Relaxed structures from a DFT study of these cases:
- Rh on Mo's site in MoSi2 (I4/mmm)
- Rh on Si's site in MoSi2 (I4/mmm)

They can include metastable forms and reference structures, such as a clean host or a free molecule. Learned potentials proposed many of the starting structures, and made any amorphous part.

A periodic cell (Mo74RhSi150), relaxed in r2SCAN:
225
Lattice="-16.0086 0 0 0 16.0086 0 -8.0043 8.0043 -11.7282" pbc="T T T"
Si -22.392 9.626 -10.436
Si -19.205 9.607 -10.438
Si -16.009 9.606 -10.441
Si -12.812 9.607 -10.438
Si -9.626 9.626 -10.436
Si -22.41 12.812 -10.438
Si -19.207 12.81 -10.441
Si -16.009 12.808 -10.44
Si -12.81 12.81 -10.441
Si -9.607 12.812 -10.438
Si -22.412 16.009 -10.441
Si -19.209 16.009 -10.44
Si -16.009 16.009 -10.44
Si -12.808 16.009 -10.44
Si -9.606 16.009 -10.441
Si -22.41 19.205 -10.438
Si -19.207 19.207 -10.441
Si -16.009 19.209 -10.44
Si -12.81 19.207 -10.441
Si -9.607 19.205 -10.438
Si -22.392 22.392 -10.436
Si -19.205 22.41 -10.438
Si -16.009 22.412 -10.441
Si -12.812 22.41 -10.438
Si -9.626 22.392 -10.436
Si -20.812 8.004 -9.114
Si -17.608 8.004 -9.105
Si -14.409 8.004 -9.105
Si -11.206 8.004 -9.114
Si -8.004 8.004 -9.081
Si -20.806 11.211 -9.102
Si -17.608 11.207 -9.106
Si -14.409 11.207 -9.106
Si -11.211 11.211 -9.102
Si -8.004 11.206 -9.114
Si -20.811 14.409 -9.106
Si -17.609 14.408 -9.106
Si -14.408 14.408 -9.106
Si -11.207 14.409 -9.106
Si -8.004 14.409 -9.105
Si -20.811 17.608 -9.106
Si -17.609 17.609 -9.106
Si -14.408 17.609 -9.106
Si -11.207 17.608 -9.106
Si -8.004 17.608 -9.105
Si -20.806 20.806 -9.102
Si -17.608 20.811 -9.106
Si -14.409 20.811 -9.106
Si -11.211 20.806 -9.102
Si -8.004 20.812 -9.114
Mo -19.21 6.404 -7.819
Mo -16.009 6.404 -7.819
Mo -12.807 6.404 -7.819
Mo -9.597 6.411 -7.833
Mo -6.411 6.411 -7.833
Mo -19.21 9.605 -7.819
Mo -16.009 9.605 -7.819
Mo -12.807 9.605 -7.819
Mo -9.597 9.597 -7.833
Mo -6.411 9.597 -7.833
Mo -19.211 12.806 -7.819
Mo -16.009 12.808 -7.816
Mo -12.806 12.806 -7.819
Mo -9.605 12.807 -7.819
Mo -6.404 12.807 -7.819
Mo -19.209 16.009 -7.816
Mo -16.009 16.009 -7.814
Mo -12.808 16.009 -7.816
Mo -9.605 16.009 -7.819
Mo -6.404 16.009 -7.819
Mo -19.211 19.211 -7.819
Mo -16.009 19.209 -7.816
Mo -12.806 19.211 -7.819
Mo -9.605 19.21 -7.819
Mo -6.404 19.21 -7.819
Si -17.61 4.803 -6.53
Si -14.407 4.803 -6.53
Si -11.206 4.803 -6.532
Si -8.004 4.8 -6.532
Si -4.803 4.803 -6.532
Si -17.609 8.004 -6.531
Si -14.408 8.004 -6.531
Si -11.209 8.004 -6.532
Si -8.004 8.004 -6.522
Si -4.8 8.004 -6.532
Si -17.61 11.206 -6.53
Si -14.407 11.206 -6.53
Si -11.206 11.206 -6.532
Si -8.004 11.209 -6.532
Si -4.803 11.206 -6.532
Si -17.61 14.408 -6.53
Si -14.408 14.408 -6.53
Si -11.206 14.407 -6.53
Si -8.004 14.408 -6.531
Si -4.803 14.407 -6.53
Si -17.61 17.61 -6.53
Si -14.408 17.61 -6.53
Si -11.206 17.61 -6.53
Si -8.004 17.609 -6.531
Si -4.803 17.61 -6.53
Si -19.21 6.403 -5.198
Si -16.009 6.404 -5.197
Si -12.807 6.403 -5.198
Si -9.605 6.403 -5.198
Si -6.403 6.403 -5.198
Si -19.21 9.605 -5.198
Si -16.009 9.604 -5.197
Si -12.807 9.605 -5.198
Si -9.605 9.605 -5.198
Si -6.403 9.605 -5.198
Si -19.21 12.807 -5.196
Si -16.009 12.804 -5.196
Si -12.807 12.807 -5.196
Si -9.605 12.807 -5.198
Si -6.403 12.807 -5.198
Si -19.213 16.009 -5.196
Si -16.009 16.009 -5.207
Si -12.804 16.009 -5.196
Si -9.604 16.009 -5.197
Si -6.404 16.009 -5.197
Si -19.21 19.21 -5.196
Si -16.009 19.213 -5.196
Si -12.807 19.21 -5.196
Si -9.605 19.21 -5.198
Si -6.403 19.21 -5.198
Mo -17.609 4.803 -3.91
Mo -14.408 4.803 -3.91
Mo -11.206 4.802 -3.909
Mo -8.004 4.804 -3.912
Mo -4.802 4.802 -3.909
Mo -17.609 8.004 -3.909
Mo -14.408 8.004 -3.909
Mo -11.205 8.004 -3.912
Mo -8.004 8.004 -3.914
Mo -4.804 8.004 -3.912
Mo -17.609 11.206 -3.91
Mo -14.408 11.206 -3.91
Mo -11.206 11.206 -3.909
Mo -8.004 11.205 -3.912
Mo -4.802 11.206 -3.909
Mo -17.601 14.416 -3.895
Mo -14.416 14.416 -3.895
Mo -11.206 14.408 -3.91
Mo -8.004 14.408 -3.909
Mo -4.803 14.408 -3.91
Mo -17.601 17.601 -3.895
Mo -14.416 17.601 -3.895
Mo -11.206 17.609 -3.91
Mo -8.004 17.609 -3.909
Mo -4.803 17.609 -3.91
Si -16.009 3.201 -2.614
Si -12.801 3.207 -2.626
Si -9.603 3.202 -2.622
Si -6.405 3.202 -2.622
Si -3.207 3.207 -2.626
Si -16.009 6.405 -2.623
Si -12.806 6.405 -2.622
Si -9.604 6.404 -2.622
Si -6.404 6.404 -2.622
Si -3.202 6.405 -2.622
Si -16.009 9.604 -2.623
Si -12.806 9.603 -2.622
Si -9.604 9.604 -2.622
Si -6.404 9.604 -2.622
Si -3.202 9.603 -2.622
Si -16.009 12.807 -2.614
Si -12.801 12.801 -2.626
Si -9.603 12.806 -2.622
Si -6.405 12.806 -2.622
Si -3.207 12.801 -2.626
Si -16.009 16.009 -2.647
Si -12.807 16.009 -2.614
Si -9.604 16.009 -2.623
Si -6.405 16.009 -2.623
Si -3.201 16.009 -2.614
Si -14.387 1.621 -1.292
Si -11.201 1.603 -1.29
Si -8.004 1.601 -1.288
Si -4.808 1.603 -1.29
Si -1.621 1.621 -1.292
Si -14.406 4.808 -1.29
Si -11.203 4.806 -1.287
Si -8.004 4.803 -1.288
Si -4.806 4.806 -1.287
Si -1.603 4.808 -1.29
Si -14.407 8.004 -1.288
Si -11.205 8.004 -1.288
Si -8.004 8.004 -1.288
Si -4.803 8.004 -1.288
Si -1.601 8.004 -1.288
Si -14.406 11.201 -1.29
Si -11.203 11.203 -1.287
Si -8.004 11.205 -1.288
Si -4.806 11.203 -1.287
Si -1.603 11.201 -1.29
Si -14.387 14.387 -1.292
Si -11.201 14.406 -1.29
Si -8.004 14.407 -1.288
Si -4.808 14.406 -1.29
Si -1.621 14.387 -1.292
Mo -12.814 0 0
Mo -9.61 0 0
Mo -6.399 0 0
Mo -3.195 0 0
Rh 0 0 0
Mo -12.81 3.198 0
Mo -9.605 3.202 0
Mo -6.404 3.202 0
Mo -3.198 3.198 0
Mo 0 3.195 0
Mo -12.807 6.404 0
Mo -9.604 6.404 0
Mo -6.404 6.404 0
Mo -3.202 6.404 0
Mo 0 6.399 0
Mo -12.807 9.605 0
Mo -9.604 9.604 0
Mo -6.404 9.604 0
Mo -3.202 9.605 0
Mo 0 9.61 0
Mo -12.81 12.81 0
Mo -9.605 12.807 0
Mo -6.404 12.807 0
Mo -3.198 12.81 0
Mo 0 12.814 0

A periodic cell (Mo75RhSi149), relaxed in r2SCAN:
225
Lattice="-16.0086 0 0 0 16.0086 0 -8.0043 8.0043 -11.7282" pbc="T T T"
Mo -23.971 8.046 -11.684
Mo -20.805 8.008 -11.721
Mo -17.609 8.004 -11.727
Mo -14.414 8.008 -11.721
Mo -11.248 8.046 -11.684
Mo -11.209 11.212 -11.721
Mo -8.001 11.212 -11.721
Mo -11.205 14.408 -11.727
Mo -8.005 14.408 -11.727
Mo -11.209 17.603 -11.721
Mo -8.001 17.603 -11.721
Mo -23.971 20.769 -11.684
Mo -20.805 20.808 -11.721
Mo -17.609 20.812 -11.727
Mo -14.414 20.808 -11.721
Mo -11.248 20.769 -11.684
Si -9.605 22.412 -10.536
Si -22.401 9.616 -10.427
Si -19.211 9.604 -10.439
Si -16.008 9.604 -10.439
Si -12.818 9.616 -10.427
Si -9.605 9.607 -10.429
Si -22.413 12.806 -10.439
Si -19.212 12.805 -10.444
Si -16.007 12.805 -10.444
Si -12.806 12.806 -10.439
Si -9.605 12.805 -10.438
Si -22.413 16.009 -10.439
Si -19.212 16.01 -10.444
Si -16.007 16.01 -10.444
Si -12.806 16.009 -10.439
Si -9.605 16.01 -10.438
Si -22.401 19.199 -10.427
Si -19.211 19.211 -10.439
Si -16.008 19.211 -10.439
Si -12.818 19.199 -10.427
Si -9.605 19.209 -10.429
Si -22.41 22.412 -10.429
Si -19.212 22.412 -10.438
Si -16.007 22.412 -10.438
Si -12.808 22.412 -10.429
Si -20.811 8.004 -9.103
Si -17.609 8.004 -9.107
Si -14.408 8.004 -9.103
Si -11.202 8.001 -9.104
Si -8.008 8.001 -9.104
Si -20.811 11.206 -9.108
Si -17.609 11.205 -9.111
Si -14.408 11.206 -9.108
Si -11.206 11.206 -9.103
Si -8.004 11.206 -9.103
Si -20.812 14.408 -9.111
Si -17.609 14.408 -9.116
Si -14.407 14.408 -9.111
Si -11.206 14.408 -9.107
Si -8.005 14.408 -9.107
Si -20.811 17.609 -9.108
Si -17.609 17.61 -9.111
Si -14.408 17.609 -9.108
Si -11.206 17.609 -9.103
Si -8.004 17.609 -9.103
Si -20.811 20.811 -9.103
Si -17.609 20.812 -9.107
Si -14.408 20.811 -9.103
Si -11.202 20.815 -9.104
Si -8.008 20.815 -9.104
Mo -19.209 6.403 -7.817
Mo -16.01 6.403 -7.817
Mo -12.81 6.403 -7.809
Mo -9.605 6.403 -7.819
Mo -6.401 6.403 -7.809
Mo -19.209 9.604 -7.82
Mo -16.01 9.604 -7.82
Mo -12.81 9.609 -7.809
Mo -9.605 9.608 -7.809
Mo -6.4 9.609 -7.809
Mo -19.217 12.8 -7.837
Mo -16.002 12.8 -7.837
Mo -12.805 12.808 -7.82
Mo -9.605 12.808 -7.817
Mo -6.405 12.808 -7.82
Mo -19.217 16.016 -7.837
Mo -16.002 16.016 -7.837
Mo -12.805 16.007 -7.82
Mo -9.605 16.007 -7.817
Mo -6.405 16.007 -7.82
Mo -19.209 19.212 -7.82
Mo -16.01 19.212 -7.82
Mo -12.81 19.207 -7.809
Mo -9.605 19.207 -7.809
Mo -6.4 19.207 -7.809
Si -17.609 14.408 -6.563
Si -17.609 4.801 -6.528
Si -14.409 4.801 -6.526
Si -11.207 4.802 -6.527
Si -8.003 4.802 -6.527
Si -4.801 4.801 -6.526
Si -17.609 8.006 -6.528
Si -14.409 8.006 -6.526
Si -11.207 8.005 -6.527
Si -8.003 8.005 -6.527
Si -4.801 8.006 -6.526
Si -17.609 11.207 -6.534
Si -14.41 11.209 -6.53
Si -11.207 11.207 -6.526
Si -8.003 11.207 -6.526
Si -4.8 11.209 -6.53
Si -14.409 14.408 -6.534
Si -11.208 14.408 -6.528
Si -8.002 14.408 -6.528
Si -4.801 14.408 -6.534
Si -17.609 17.608 -6.534
Si -14.41 17.607 -6.53
Si -11.207 17.608 -6.526
Si -8.003 17.608 -6.526
Si -4.8 17.607 -6.53
Si -19.209 6.403 -5.196
Si -16.01 6.403 -5.196
Si -12.809 6.403 -5.195
Si -9.605 6.403 -5.199
Si -6.401 6.403 -5.195
Si -19.209 9.608 -5.196
Si -16.01 9.608 -5.196
Si -12.815 9.613 -5.193
Si -9.605 9.608 -5.195
Si -6.395 9.613 -5.193
Si -19.212 12.805 -5.212
Si -16.007 12.805 -5.212
Si -12.81 12.808 -5.196
Si -9.605 12.809 -5.196
Si -6.4 12.808 -5.196
Si -19.212 16.01 -5.212
Si -16.007 16.01 -5.212
Si -12.81 16.008 -5.196
Si -9.605 16.007 -5.196
Si -6.4 16.008 -5.196
Si -19.209 19.207 -5.196
Si -16.01 19.207 -5.196
Si -12.815 19.202 -5.193
Si -9.605 19.208 -5.195
Si -6.395 19.202 -5.193
Mo -17.609 14.408 -4.073
Mo -17.609 4.806 -3.908
Mo -14.41 4.803 -3.907
Mo -11.207 4.802 -3.907
Mo -8.003 4.802 -3.907
Mo -4.801 4.803 -3.907
Mo -17.609 8.001 -3.908
Mo -14.41 8.004 -3.907
Mo -11.207 8.005 -3.907
Mo -8.003 8.005 -3.907
Mo -4.801 8.004 -3.907
Mo -17.609 11.19 -3.918
Mo -14.41 11.209 -3.912
Mo -11.205 11.208 -3.907
Mo -8.005 11.208 -3.907
Mo -4.8 11.209 -3.912
Mo -14.392 14.408 -3.918
Mo -11.203 14.408 -3.908
Mo -8.008 14.408 -3.908
Mo -4.818 14.408 -3.918
Mo -17.609 17.625 -3.918
Mo -14.41 17.607 -3.912
Mo -11.205 17.607 -3.907
Mo -8.005 17.607 -3.907
Mo -4.8 17.607 -3.912
Si -16.015 3.191 -2.617
Si -12.811 3.197 -2.619
Si -9.605 3.199 -2.62
Si -6.399 3.197 -2.619
Si -3.196 3.191 -2.617
Si -16.011 6.403 -2.618
Si -12.81 6.403 -2.62
Si -9.605 6.403 -2.622
Si -6.4 6.403 -2.62
Si -3.2 6.403 -2.618
Si -16.015 9.616 -2.617
Si -12.811 9.61 -2.619
Si -9.605 9.608 -2.62
Si -6.399 9.61 -2.619
Si -3.196 9.616 -2.617
Si -12.818 12.813 -2.617
Si -9.605 12.809 -2.618
Si -6.392 12.813 -2.617
Si -16.082 12.88 -2.602
Si -3.129 12.88 -2.602
Si -16.082 15.935 -2.602
Si -3.129 15.935 -2.602
Si -12.818 16.002 -2.617
Si -9.605 16.007 -2.618
Si -6.392 16.002 -2.617
Rh -1.601 14.408 -1.419
Si -14.421 1.588 -1.293
Si -11.21 1.597 -1.289
Si -8.001 1.597 -1.289
Si -4.79 1.588 -1.293
Si -1.601 1.568 -1.278
Si -14.411 4.799 -1.289
Si -11.207 4.802 -1.291
Si -8.004 4.802 -1.291
Si -4.799 4.799 -1.289
Si -1.601 4.797 -1.288
Si -14.411 8.008 -1.289
Si -11.207 8.005 -1.291
Si -8.004 8.005 -1.291
Si -4.799 8.008 -1.289
Si -1.601 8.01 -1.288
Si -14.421 11.219 -1.293
Si -11.21 11.209 -1.289
Si -8.001 11.209 -1.289
Si -4.79 11.219 -1.293
Si -1.601 11.239 -1.278
Si -14.441 14.408 -1.278
Si -11.212 14.408 -1.288
Si -7.998 14.408 -1.288
Si -4.77 14.408 -1.278
Mo -12.807 3.202 -0.001
Mo -9.605 3.2 -0.003
Mo -6.404 3.202 -0.001
Mo -12.808 6.403 -0.003
Mo -9.605 6.403 -0.006
Mo -6.402 6.403 -0.003
Mo -12.807 9.605 -0.001
Mo -9.605 9.607 -0.003
Mo -6.404 9.605 -0.001
